Relaxed structures from a DFT study of these cases:
- a 2-atom Ag cluster on TiN(111), with a full layer of F in the places of the next N
- a single Ag adatom on TiN(111), with a full layer of F in the places of the next N
- a 3-atom Ag cluster on TiN(111), with a full layer of F in the places of the next N
- a 4-atom Ag cluster on TiN(111), with a full layer of F in the places of the next N
- a 5-atom Ag cluster on TiN(111), with a full layer of F in the places of the next N
- a 6-atom Ag cluster on TiN(111), with a full layer of F in the places of the next N

They can include metastable forms and reference structures, such as a clean host or a free molecule. Learned potentials proposed many of the starting structures, and made any amorphous part.

A slab (AgF12N36O12Ti48, net moment 1 μB), relaxed in r2SCAN+rVV10 with the first 48 atoms held:
109
Lattice="10.3475 0 0 -5.1737 8.9612 0 0 0 27.9" pbc="T T F"
O 1.725 0 2
O 6.898 0 2
O -0.862 1.494 2
O 4.311 1.494 2
O 1.725 2.987 2
O 6.898 2.987 2
O -0.862 4.481 2
O 4.311 4.481 2
O -3.449 5.974 2
O 1.725 5.974 2
O -0.862 7.468 2
O 4.311 7.468 2
Ti 3.449 0 2.95
Ti 8.623 0 2.95
Ti 0.862 1.494 2.95
Ti 6.036 1.494 2.95
Ti -1.725 2.987 2.95
Ti 3.449 2.987 2.95
Ti 0.862 4.481 2.95
Ti 6.036 4.481 2.95
Ti -1.725 5.974 2.95
Ti 3.449 5.974 2.95
Ti -4.312 7.468 2.95
Ti 0.862 7.468 2.95
N 0 0 4.17
N 5.174 0 4.17
N 2.587 1.494 4.17
N 7.761 1.494 4.17
N 0 2.987 4.17
N 5.174 2.987 4.17
N -2.587 4.481 4.17
N 2.587 4.481 4.17
N 0 5.974 4.17
N 5.174 5.974 4.17
N -2.587 7.468 4.17
N 2.587 7.468 4.17
Ti 1.725 0 5.389
Ti 6.898 0 5.389
Ti -0.862 1.494 5.389
Ti 4.311 1.494 5.389
Ti 1.725 2.987 5.389
Ti 6.898 2.987 5.389
Ti -0.862 4.481 5.389
Ti 4.311 4.481 5.389
Ti -3.449 5.974 5.389
Ti 1.725 5.974 5.389
Ti -0.862 7.468 5.389
Ti 4.311 7.468 5.389
N 3.449 0 6.626
N 8.623 0 6.624
N 0.862 1.493 6.625
N 6.036 1.494 6.624
N -1.725 2.987 6.625
N 3.449 2.987 6.624
N 0.862 4.481 6.623
N 6.035 4.48 6.625
N -1.724 5.974 6.624
N 3.449 5.974 6.626
N -4.312 7.468 6.623
N 0.862 7.467 6.625
Ti -0.001 -0.001 7.873
Ti 5.175 0 7.874
Ti 2.586 1.495 7.875
Ti 7.759 1.492 7.874
Ti 0.002 2.988 7.873
Ti 5.174 2.986 7.872
Ti -2.587 4.483 7.875
Ti 2.585 4.479 7.874
Ti 0 5.974 7.874
Ti 5.175 5.975 7.874
Ti -2.588 7.466 7.874
Ti 2.586 7.47 7.874
N 6.898 0.001 9.077
N -0.862 1.492 9.085
N 4.313 1.495 9.081
N 1.724 2.987 9.076
N 6.896 2.987 9.083
N -0.86 4.481 9.081
N 4.312 4.479 9.085
N -3.45 5.975 9.076
N 1.723 5.973 9.084
N -0.862 7.466 9.087
N 4.311 7.469 9.081
N -3.451 8.96 9.084
Ti 3.449 0.006 10.167
Ti 0.867 1.499 10.17
Ti 6.038 1.489 10.169
Ti -1.725 2.991 10.169
Ti 3.443 2.984 10.17
Ti 0.865 4.472 10.169
Ti 6.041 4.486 10.17
Ti -1.732 5.968 10.167
Ti 3.449 5.978 10.169
Ti 0.869 7.474 10.169
Ti 6.034 7.462 10.168
Ti 3.443 8.958 10.17
F 0 0 11.413
F 5.172 0.001 11.429
F 2.588 1.491 11.427
F 7.762 1.495 11.42
F -0.002 2.986 11.423
F 5.173 2.988 11.413
F -2.586 4.48 11.427
F 2.588 4.481 11.42
F 0.001 5.973 11.419
F 5.171 5.974 11.423
F -2.59 7.469 11.426
F 2.586 7.466 11.427
Ag -0.975 7.398 13.877

A slab (AgF12N36O12Ti48, net moment 1 μB), relaxed in r2SCAN+rVV10 with the first 48 atoms held:
109
Lattice="10.3475 0 0 -5.1737 8.9612 0 0 0 27.9" pbc="T T F"
O 1.725 0 2
O 6.898 0 2
O -0.862 1.494 2
O 4.311 1.494 2
O 1.725 2.987 2
O 6.898 2.987 2
O -0.862 4.481 2
O 4.311 4.481 2
O -3.449 5.974 2
O 1.725 5.974 2
O -0.862 7.468 2
O 4.311 7.468 2
Ti 3.449 0 2.95
Ti 8.623 0 2.95
Ti 0.862 1.494 2.95
Ti 6.036 1.494 2.95
Ti -1.725 2.987 2.95
Ti 3.449 2.987 2.95
Ti 0.862 4.481 2.95
Ti 6.036 4.481 2.95
Ti -1.725 5.974 2.95
Ti 3.449 5.974 2.95
Ti -4.312 7.468 2.95
Ti 0.862 7.468 2.95
N 0 0 4.17
N 5.174 0 4.17
N 2.587 1.494 4.17
N 7.761 1.494 4.17
N 0 2.987 4.17
N 5.174 2.987 4.17
N -2.587 4.481 4.17
N 2.587 4.481 4.17
N 0 5.974 4.17
N 5.174 5.974 4.17
N -2.587 7.468 4.17
N 2.587 7.468 4.17
Ti 1.725 0 5.389
Ti 6.898 0 5.389
Ti -0.862 1.494 5.389
Ti 4.311 1.494 5.389
Ti 1.725 2.987 5.389
Ti 6.898 2.987 5.389
Ti -0.862 4.481 5.389
Ti 4.311 4.481 5.389
Ti -3.449 5.974 5.389
Ti 1.725 5.974 5.389
Ti -0.862 7.468 5.389
Ti 4.311 7.468 5.389
N 3.45 0 6.625
N 8.623 0.001 6.625
N 0.863 1.494 6.625
N 6.036 1.494 6.624
N -1.724 2.988 6.625
N 3.449 2.988 6.625
N 0.863 4.481 6.624
N 6.036 4.481 6.625
N -1.724 5.975 6.625
N 3.449 5.975 6.625
N -4.311 7.468 6.624
N 0.863 7.469 6.625
Ti 0 0 7.873
Ti 5.174 0.002 7.872
Ti 2.587 1.494 7.872
Ti 7.76 1.494 7.872
Ti 0 2.989 7.872
Ti 5.174 2.987 7.873
Ti -2.586 4.481 7.873
Ti 2.587 4.481 7.873
Ti 0 5.974 7.871
Ti 5.174 5.975 7.872
Ti -2.587 7.468 7.872
Ti 2.588 7.468 7.873
N 1.725 0.001 9.082
N 6.899 0 9.082
N -0.862 1.494 9.084
N 4.313 1.494 9.08
N 1.724 2.989 9.082
N 6.899 2.987 9.082
N -0.863 4.481 9.08
N 4.311 4.481 9.085
N -3.449 5.976 9.082
N 1.725 5.974 9.082
N -0.862 7.468 9.084
N 4.312 7.468 9.08
Ti 3.449 0.004 10.171
Ti 0.865 1.494 10.17
Ti 6.037 1.492 10.169
Ti -1.725 2.99 10.171
Ti 3.449 2.983 10.169
Ti 0.858 4.482 10.169
Ti 6.039 4.481 10.169
Ti -1.724 5.971 10.171
Ti 3.449 5.979 10.169
Ti -4.311 7.471 10.169
Ti 0.864 7.468 10.17
Ti 3.45 8.959 10.171
F 0.001 0.002 11.421
F 5.174 0 11.42
F 2.587 1.496 11.425
F 7.761 1.494 11.419
F 0 2.988 11.42
F 5.175 2.987 11.426
F -2.588 4.482 11.424
F 2.586 4.481 11.423
F 0 5.976 11.421
F 5.175 5.976 11.426
F -2.586 7.469 11.418
F 2.588 7.468 11.424
Ag 4.305 4.477 13.897

A slab (AgF12N36O12Ti48, net moment 1 μB), relaxed in RPBE with the first 48 atoms held:
109
Lattice="10.3475 0 0 -5.1737 8.9612 0 0 0 27.9" pbc="T T F"
O 1.725 0 2
O 6.898 0 2
O -0.862 1.494 2
O 4.311 1.494 2
O 1.725 2.987 2
O 6.898 2.987 2
O -0.862 4.481 2
O 4.311 4.481 2
O -3.449 5.974 2
O 1.725 5.974 2
O -0.862 7.468 2
O 4.311 7.468 2
Ti 3.449 0 2.95
Ti 8.623 0 2.95
Ti 0.862 1.494 2.95
Ti 6.036 1.494 2.95
Ti -1.725 2.987 2.95
Ti 3.449 2.987 2.95
Ti 0.862 4.481 2.95
Ti 6.036 4.481 2.95
Ti -1.725 5.974 2.95
Ti 3.449 5.974 2.95
Ti -4.312 7.468 2.95
Ti 0.862 7.468 2.95
N 0 0 4.17
N 5.174 0 4.17
N 2.587 1.494 4.17
N 7.761 1.494 4.17
N 0 2.987 4.17
N 5.174 2.987 4.17
N -2.587 4.481 4.17
N 2.587 4.481 4.17
N 0 5.974 4.17
N 5.174 5.974 4.17
N -2.587 7.468 4.17
N 2.587 7.468 4.17
Ti 1.725 0 5.389
Ti 6.898 0 5.389
Ti -0.862 1.494 5.389
Ti 4.311 1.494 5.389
Ti 1.725 2.987 5.389
Ti 6.898 2.987 5.389
Ti -0.862 4.481 5.389
Ti 4.311 4.481 5.389
Ti -3.449 5.974 5.389
Ti 1.725 5.974 5.389
Ti -0.862 7.468 5.389
Ti 4.311 7.468 5.389
N 3.449 0 6.66
N 8.623 0 6.659
N 0.862 1.493 6.659
N 6.036 1.494 6.658
N -1.724 2.987 6.66
N 3.45 2.987 6.659
N 0.862 4.481 6.658
N 6.036 4.48 6.659
N -1.724 5.974 6.659
N 3.449 5.974 6.66
N -4.312 7.468 6.658
N 0.862 7.467 6.659
Ti 5.175 0.001 7.923
Ti 2.586 1.495 7.925
Ti 7.759 1.492 7.924
Ti 0.002 2.988 7.924
Ti 5.174 2.986 7.924
Ti -2.587 4.482 7.924
Ti 2.586 4.479 7.924
Ti 0 5.973 7.924
Ti 5.176 5.975 7.924
Ti -2.588 7.466 7.924
Ti 2.587 7.469 7.924
Ti -5.174 8.96 7.924
N 6.898 0.001 9.152
N -0.862 1.492 9.163
N 4.313 1.495 9.159
N 1.724 2.988 9.153
N 6.897 2.986 9.161
N -0.861 4.482 9.159
N 4.312 4.479 9.164
N -3.449 5.975 9.153
N 1.723 5.973 9.161
N -0.862 7.467 9.163
N 4.313 7.469 9.158
N -3.45 8.96 9.161
Ti 3.45 0.004 10.268
Ti 0.868 1.499 10.268
Ti 6.038 1.488 10.268
Ti -1.724 2.991 10.268
Ti 3.442 2.984 10.269
Ti 0.864 4.474 10.268
Ti 6.042 4.486 10.268
Ti -1.731 5.97 10.268
Ti 3.449 5.978 10.268
Ti 0.868 7.474 10.268
Ti 6.037 7.462 10.268
Ti 3.442 8.957 10.268
F 0 0 11.566
F 2.589 1.49 11.582
F 7.762 1.494 11.574
F -0.001 2.986 11.578
F 5.174 2.987 11.568
F -2.585 4.481 11.581
F 2.587 4.482 11.575
F -0.002 5.978 11.57
F 5.172 5.973 11.577
F -2.583 7.468 11.581
F 2.586 7.466 11.581
F -0.003 8.957 11.582
Ag -1.273 7.709 15.343

A slab (AgF12N36O12Ti48, net moment 0.9 μB), relaxed in PBEsol with the first 48 atoms held:
109
Lattice="10.3475 0 0 -5.1737 8.9612 0 0 0 27.9" pbc="T T F"
O 1.725 0 2
O 6.898 0 2
O -0.862 1.494 2
O 4.311 1.494 2
O 1.725 2.987 2
O 6.898 2.987 2
O -0.862 4.481 2
O 4.311 4.481 2
O -3.449 5.974 2
O 1.725 5.974 2
O -0.862 7.468 2
O 4.311 7.468 2
Ti 3.449 0 2.95
Ti 8.623 0 2.95
Ti 0.862 1.494 2.95
Ti 6.036 1.494 2.95
Ti -1.725 2.987 2.95
Ti 3.449 2.987 2.95
Ti 0.862 4.481 2.95
Ti 6.036 4.481 2.95
Ti -1.725 5.974 2.95
Ti 3.449 5.974 2.95
Ti -4.312 7.468 2.95
Ti 0.862 7.468 2.95
N 0 0 4.17
N 5.174 0 4.17
N 2.587 1.494 4.17
N 7.761 1.494 4.17
N 0 2.987 4.17
N 5.174 2.987 4.17
N -2.587 4.481 4.17
N 2.587 4.481 4.17
N 0 5.974 4.17
N 5.174 5.974 4.17
N -2.587 7.468 4.17
N 2.587 7.468 4.17
Ti 1.725 0 5.389
Ti 6.898 0 5.389
Ti -0.862 1.494 5.389
Ti 4.311 1.494 5.389
Ti 1.725 2.987 5.389
Ti 6.898 2.987 5.389
Ti -0.862 4.481 5.389
Ti 4.311 4.481 5.389
Ti -3.449 5.974 5.389
Ti 1.725 5.974 5.389
Ti -0.862 7.468 5.389
Ti 4.311 7.468 5.389
N 3.449 0 6.613
N 8.623 0 6.612
N 0.862 1.494 6.612
N 6.036 1.494 6.612
N -1.725 2.987 6.613
N 3.449 2.987 6.612
N 0.862 4.481 6.612
N 6.036 4.48 6.612
N -1.724 5.975 6.612
N 3.449 5.974 6.613
N -4.311 7.468 6.612
N 0.862 7.467 6.612
Ti 0 -0.001 7.849
Ti 5.175 0 7.85
Ti 7.759 1.492 7.849
Ti 0.001 2.988 7.849
Ti 5.174 2.986 7.849
Ti -2.587 4.482 7.85
Ti 2.585 4.479 7.849
Ti 5.176 5.975 7.849
Ti -2.587 7.466 7.85
Ti 2.586 7.469 7.85
Ti 2.587 1.495 7.851
Ti -0.001 5.974 7.85
N 6.898 0.001 9.046
N 1.725 2.988 9.045
N -3.449 5.975 9.046
N 4.312 7.469 9.049
N -0.862 1.493 9.053
N 4.312 1.494 9.05
N 6.897 2.987 9.052
N -0.861 4.482 9.05
N 4.312 4.48 9.053
N 1.723 5.974 9.052
N -0.862 7.467 9.056
N -3.45 8.96 9.053
Ti 3.449 0.005 10.126
Ti 0.867 1.498 10.124
Ti 6.038 1.49 10.124
Ti -1.724 2.99 10.124
Ti 3.444 2.985 10.124
Ti 0.865 4.474 10.124
Ti 6.04 4.486 10.124
Ti -1.731 5.97 10.126
Ti 3.449 5.977 10.124
Ti 0.868 7.473 10.126
Ti 6.035 7.463 10.124
Ti 3.444 8.958 10.124
F -0.001 0.001 11.372
F 5.173 0 11.389
F 2.587 1.493 11.384
F 7.762 1.495 11.377
F -0.001 2.985 11.38
F 5.174 2.989 11.372
F -2.587 4.479 11.384
F 2.589 4.481 11.378
F 0.001 5.975 11.382
F 5.171 5.973 11.38
F -2.588 7.469 11.389
F 2.587 7.467 11.384
Ag -0.965 7.451 13.923

A slab (Ag2F12N36O12Ti48), relaxed in r2SCAN+rVV10 with the first 48 atoms held:
110
Lattice="10.3475 0 0 -5.1737 8.9612 0 0 0 27.9" pbc="T T F"
O 1.725 0 2
O 6.898 0 2
O -0.862 1.494 2
O 4.311 1.494 2
O 1.725 2.987 2
O 6.898 2.987 2
O -0.862 4.481 2
O 4.311 4.481 2
O -3.449 5.974 2
O 1.725 5.974 2
O -0.862 7.468 2
O 4.311 7.468 2
Ti 3.449 0 2.95
Ti 8.623 0 2.95
Ti 0.862 1.494 2.95
Ti 6.036 1.494 2.95
Ti -1.725 2.987 2.95
Ti 3.449 2.987 2.95
Ti 0.862 4.481 2.95
Ti 6.036 4.481 2.95
Ti -1.725 5.974 2.95
Ti 3.449 5.974 2.95
Ti -4.312 7.468 2.95
Ti 0.862 7.468 2.95
N 0 0 4.17
N 5.174 0 4.17
N 2.587 1.494 4.17
N 7.761 1.494 4.17
N 0 2.987 4.17
N 5.174 2.987 4.17
N -2.587 4.481 4.17
N 2.587 4.481 4.17
N 0 5.974 4.17
N 5.174 5.974 4.17
N -2.587 7.468 4.17
N 2.587 7.468 4.17
Ti 1.725 0 5.389
Ti 6.898 0 5.389
Ti -0.862 1.494 5.389
Ti 4.311 1.494 5.389
Ti 1.725 2.987 5.389
Ti 6.898 2.987 5.389
Ti -0.862 4.481 5.389
Ti 4.311 4.481 5.389
Ti -3.449 5.974 5.389
Ti 1.725 5.974 5.389
Ti -0.862 7.468 5.389
Ti 4.311 7.468 5.389
N 8.622 0.002 6.624
N 0.862 1.494 6.629
N 6.037 1.493 6.623
N -1.724 2.986 6.624
N 3.448 2.989 6.625
N 0.864 4.481 6.624
N 6.036 4.481 6.629
N -1.725 5.976 6.624
N 3.448 5.972 6.624
N -4.31 7.468 6.622
N 0.862 7.468 6.629
N -1.725 8.96 6.624
Ti 5.17 0.007 7.873
Ti 2.593 1.494 7.874
Ti 7.759 1.495 7.871
Ti -0.002 2.995 7.876
Ti 5.172 2.98 7.873
Ti -2.58 4.48 7.874
Ti 2.584 4.482 7.875
Ti -0.002 5.968 7.874
Ti 5.171 5.981 7.872
Ti -2.588 7.469 7.872
Ti 2.593 7.467 7.873
Ti 5.172 8.955 7.873
N 6.901 0.006 9.089
N 4.313 1.492 9.06
N 9.48 1.495 9.091
N 1.726 2.994 9.093
N 6.898 2.982 9.083
N -0.861 4.48 9.064
N 4.305 4.481 9.091
N -3.447 5.98 9.089
N 1.728 5.969 9.089
N -0.867 7.467 9.09
N 4.314 7.47 9.057
N -3.446 8.955 9.085
Ti 3.459 0.022 10.168
Ti 0.866 1.489 10.168
Ti 6.012 1.497 10.171
Ti -1.723 3.011 10.169
Ti 3.463 2.962 10.171
Ti 0.838 4.484 10.18
Ti 6.039 4.478 10.169
Ti -1.715 5.95 10.17
Ti 3.461 6.004 10.169
Ti 0.868 7.467 10.167
Ti 6.011 7.471 10.171
Ti 3.462 8.937 10.172
F 0.005 0.007 11.433
F 7.759 1.492 11.39
F -0.016 2.965 11.412
F 5.176 2.993 11.433
F 2.608 4.49 11.375
F 7.752 4.484 11.436
F -0.006 5.999 11.446
F 5.18 5.969 11.425
F -2.585 7.468 11.394
F 2.577 7.47 11.437
F 0.002 8.954 11.429
F 2.585 1.484 11.45
Ag 1.916 2.707 14.058
Ag 0.725 4.945 14.09

A slab (Ag2F12N36O12Ti48), relaxed in r2SCAN+rVV10 with the first 48 atoms held:
110
Lattice="10.3475 0 0 -5.1737 8.9612 0 0 0 27.9" pbc="T T F"
O 1.725 0 2
O 6.898 0 2
O -0.862 1.494 2
O 4.311 1.494 2
O 1.725 2.987 2
O 6.898 2.987 2
O -0.862 4.481 2
O 4.311 4.481 2
O -3.449 5.974 2
O 1.725 5.974 2
O -0.862 7.468 2
O 4.311 7.468 2
Ti 3.449 0 2.95
Ti 8.623 0 2.95
Ti 0.862 1.494 2.95
Ti 6.036 1.494 2.95
Ti -1.725 2.987 2.95
Ti 3.449 2.987 2.95
Ti 0.862 4.481 2.95
Ti 6.036 4.481 2.95
Ti -1.725 5.974 2.95
Ti 3.449 5.974 2.95
Ti -4.312 7.468 2.95
Ti 0.862 7.468 2.95
N 0 0 4.17
N 5.174 0 4.17
N 2.587 1.494 4.17
N 7.761 1.494 4.17
N 0 2.987 4.17
N 5.174 2.987 4.17
N -2.587 4.481 4.17
N 2.587 4.481 4.17
N 0 5.974 4.17
N 5.174 5.974 4.17
N -2.587 7.468 4.17
N 2.587 7.468 4.17
Ti 1.725 0 5.389
Ti 6.898 0 5.389
Ti -0.862 1.494 5.389
Ti 4.311 1.494 5.389
Ti 1.725 2.987 5.389
Ti 6.898 2.987 5.389
Ti -0.862 4.481 5.389
Ti 4.311 4.481 5.389
Ti -3.449 5.974 5.389
Ti 1.725 5.974 5.389
Ti -0.862 7.468 5.389
Ti 4.311 7.468 5.389
N 8.623 0.001 6.623
N 0.862 1.492 6.628
N 6.037 1.494 6.623
N 3.449 2.988 6.623
N 8.622 2.986 6.625
N 0.864 4.481 6.623
N 6.036 4.481 6.628
N -1.726 5.976 6.624
N 3.448 5.973 6.625
N -4.31 7.468 6.624
N 0.862 7.467 6.627
N -1.726 8.959 6.625
Ti 5.172 0.005 7.875
Ti 2.592 1.494 7.873
Ti 7.76 1.492 7.871
Ti -0.002 2.992 7.874
Ti 5.169 2.983 7.874
Ti -2.582 4.481 7.876
Ti 2.587 4.478 7.874
Ti -0.004 5.969 7.871
Ti 5.172 5.98 7.874
Ti -2.588 7.466 7.877
Ti 2.592 7.468 7.875
Ti 5.171 8.956 7.877
N 6.898 0.004 9.082
N 4.312 1.497 9.063
N 9.48 1.491 9.088
N 1.729 2.993 9.083
N 6.9 2.983 9.091
N -0.861 4.48 9.061
N 4.307 4.48 9.087
N -3.446 5.978 9.086
N 1.726 5.97 9.091
N -0.868 7.466 9.088
N 4.311 7.471 9.065
N -3.449 8.956 9.096
Ti 3.465 0.02 10.169
Ti 0.862 1.504 10.167
Ti 6.016 1.488 10.169
Ti -1.71 3.005 10.171
Ti 3.456 2.969 10.169
Ti 0.84 4.475 10.169
Ti 6.037 4.487 10.168
Ti -1.715 5.95 10.17
Ti 3.463 5.994 10.171
Ti 0.862 7.473 10.169
Ti 6.013 7.458 10.179
Ti 3.448 8.942 10.169
F 10.334 0.019 11.408
F 7.758 1.496 11.395
F 0.005 2.982 11.437
F 5.176 2.992 11.425
F 2.586 4.48 11.397
F 7.752 4.476 11.43
F 0.007 5.978 11.422
F 5.169 5.955 11.444
F -2.569 7.461 11.382
F 2.578 7.463 11.431
F 0.001 8.958 11.436
F 2.585 1.501 11.453
Ag 1.913 0.311 13.901
Ag 5.87 7.101 14.377

A slab (Ag2F12N36O12Ti48), relaxed in r2SCAN+rVV10 with the first 48 atoms held:
110
Lattice="10.3475 0 0 -5.1737 8.9612 0 0 0 27.9" pbc="T T F"
O 1.725 0 2
O 6.898 0 2
O -0.862 1.494 2
O 4.311 1.494 2
O 1.725 2.987 2
O 6.898 2.987 2
O -0.862 4.481 2
O 4.311 4.481 2
O -3.449 5.974 2
O 1.725 5.974 2
O -0.862 7.468 2
O 4.311 7.468 2
Ti 3.449 0 2.95
Ti 8.623 0 2.95
Ti 0.862 1.494 2.95
Ti 6.036 1.494 2.95
Ti -1.725 2.987 2.95
Ti 3.449 2.987 2.95
Ti 0.862 4.481 2.95
Ti 6.036 4.481 2.95
Ti -1.725 5.974 2.95
Ti 3.449 5.974 2.95
Ti -4.312 7.468 2.95
Ti 0.862 7.468 2.95
N 0 0 4.17
N 5.174 0 4.17
N 2.587 1.494 4.17
N 7.761 1.494 4.17
N 0 2.987 4.17
N 5.174 2.987 4.17
N -2.587 4.481 4.17
N 2.587 4.481 4.17
N 0 5.974 4.17
N 5.174 5.974 4.17
N -2.587 7.468 4.17
N 2.587 7.468 4.17
Ti 1.725 0 5.389
Ti 6.898 0 5.389
Ti -0.862 1.494 5.389
Ti 4.311 1.494 5.389
Ti 1.725 2.987 5.389
Ti 6.898 2.987 5.389
Ti -0.862 4.481 5.389
Ti 4.311 4.481 5.389
Ti -3.449 5.974 5.389
Ti 1.725 5.974 5.389
Ti -0.862 7.468 5.389
Ti 4.311 7.468 5.389
N 8.622 0.002 6.624
N 0.863 1.494 6.631
N 6.038 1.494 6.624
N 3.448 2.99 6.624
N 8.622 2.986 6.623
N 0.865 4.481 6.624
N 6.036 4.481 6.63
N -1.726 5.976 6.624
N 3.448 5.973 6.623
N -4.309 7.468 6.624
N 0.862 7.468 6.63
N -1.725 8.96 6.623
Ti 5.168 0.008 7.874
Ti 2.595 1.493 7.874
Ti 7.762 1.496 7.872
Ti -0.005 2.994 7.874
Ti 5.17 2.981 7.873
Ti -2.578 4.48 7.874
Ti 2.588 4.483 7.872
Ti -0.003 5.968 7.873
Ti 5.168 5.981 7.874
Ti -2.586 7.47 7.872
Ti 2.595 7.467 7.873
Ti 5.17 8.954 7.874
N 4.313 1.49 9.05
N -0.866 4.48 9.05
N 6.902 0.007 9.095
N 9.477 1.495 9.091
N 1.729 2.995 9.098
N 6.903 2.981 9.09
N 4.303 4.483 9.092
N -3.445 5.981 9.095
N 1.73 5.968 9.092
N -0.87 7.469 9.091
N 4.313 7.47 9.05
N -3.444 8.955 9.091
Ti 3.466 0.028 10.173
Ti 0.859 1.488 10.171
Ti 6 1.499 10.174
Ti -1.709 3.016 10.173
Ti 3.478 2.951 10.167
Ti 0.817 4.487 10.167
Ti 6.034 4.477 10.17
Ti -1.703 5.946 10.175
Ti 3.47 6.013 10.17
Ti 0.861 7.464 10.17
Ti 6.002 7.473 10.174
Ti 3.47 8.933 10.174
F 0.005 0.009 11.437
F 2.579 1.497 11.431
F 7.76 1.494 11.38
F 0.006 2.982 11.43
F 5.176 2.999 11.44
F 2.589 4.483 11.403
F 7.749 4.483 11.43
F 0.009 5.983 11.44
F 5.179 5.965 11.432
F -2.586 7.467 11.38
F 2.577 7.468 11.433
F 0.008 8.952 11.429
Ag 2.034 3.605 13.708
Ag 1.363 2.605 15.926

A slab (Ag2F12N36O12Ti48), relaxed in r2SCAN+rVV10 with the first 48 atoms held:
110
Lattice="10.3475 0 0 -5.1737 8.9612 0 0 0 27.9" pbc="T T F"
O 1.725 0 2
O 6.898 0 2
O -0.862 1.494 2
O 4.311 1.494 2
O 1.725 2.987 2
O 6.898 2.987 2
O -0.862 4.481 2
O 4.311 4.481 2
O -3.449 5.974 2
O 1.725 5.974 2
O -0.862 7.468 2
O 4.311 7.468 2
Ti 3.449 0 2.95
Ti 8.623 0 2.95
Ti 0.862 1.494 2.95
Ti 6.036 1.494 2.95
Ti -1.725 2.987 2.95
Ti 3.449 2.987 2.95
Ti 0.862 4.481 2.95
Ti 6.036 4.481 2.95
Ti -1.725 5.974 2.95
Ti 3.449 5.974 2.95
Ti -4.312 7.468 2.95
Ti 0.862 7.468 2.95
N 0 0 4.17
N 5.174 0 4.17
N 2.587 1.494 4.17
N 7.761 1.494 4.17
N 0 2.987 4.17
N 5.174 2.987 4.17
N -2.587 4.481 4.17
N 2.587 4.481 4.17
N 0 5.974 4.17
N 5.174 5.974 4.17
N -2.587 7.468 4.17
N 2.587 7.468 4.17
Ti 1.725 0 5.389
Ti 6.898 0 5.389
Ti -0.862 1.494 5.389
Ti 4.311 1.494 5.389
Ti 1.725 2.987 5.389
Ti 6.898 2.987 5.389
Ti -0.862 4.481 5.389
Ti 4.311 4.481 5.389
Ti -3.449 5.974 5.389
Ti 1.725 5.974 5.389
Ti -0.862 7.468 5.389
Ti 4.311 7.468 5.389
N 3.451 0 6.624
N 8.623 0 6.629
N 0.862 1.495 6.623
N 6.035 1.492 6.624
N -1.723 2.987 6.624
N 3.449 2.987 6.629
N 0.862 4.479 6.624
N 6.035 4.482 6.623
N -1.724 5.974 6.629
N 3.451 5.974 6.624
N 0.861 7.469 6.623
N 6.035 7.466 6.624
Ti 0.007 0 7.874
Ti 5.175 0 7.872
Ti 2.583 1.489 7.874
Ti 7.757 1.498 7.874
Ti 0.001 2.987 7.872
Ti 5.18 2.987 7.874
Ti 2.583 4.486 7.874
Ti 7.757 4.476 7.874
Ti 0.006 5.975 7.874
Ti 5.175 5.974 7.873
Ti -2.59 7.473 7.874
Ti 2.583 7.463 7.873
N 1.721 0.001 9.057
N 6.891 0 9.089
N -0.859 1.499 9.089
N 4.315 1.488 9.094
N 1.718 2.987 9.088
N 6.899 2.99 9.057
N -0.859 4.476 9.091
N 4.316 4.487 9.089
N 1.726 5.972 9.058
N 6.892 5.974 9.088
N -0.857 7.473 9.092
N 4.315 7.463 9.091
Ti 8.62 0.001 10.169
Ti 0.874 1.473 10.172
Ti 6.057 1.523 10.166
Ti 3.447 2.991 10.17
Ti 8.596 2.986 10.172
Ti 0.878 4.501 10.172
Ti 6.05 4.46 10.173
Ti -1.727 5.975 10.169
Ti 3.423 5.973 10.172
Ti 0.882 7.438 10.167
Ti -4.295 7.489 10.173
Ti -1.761 8.958 10.165
F 5.181 0 11.41
F 10.337 -0.001 11.425
F 2.59 1.503 11.426
F 7.762 1.486 11.433
F -0.002 2.988 11.388
F 5.167 2.982 11.43
F -2.581 4.487 11.428
F 2.591 4.475 11.43
F -0.007 5.977 11.428
F 5.173 5.975 11.389
F -2.579 7.461 11.434
F 2.59 7.475 11.431
Ag 4.325 0.47 13.728
Ag 3.258 0.985 15.956
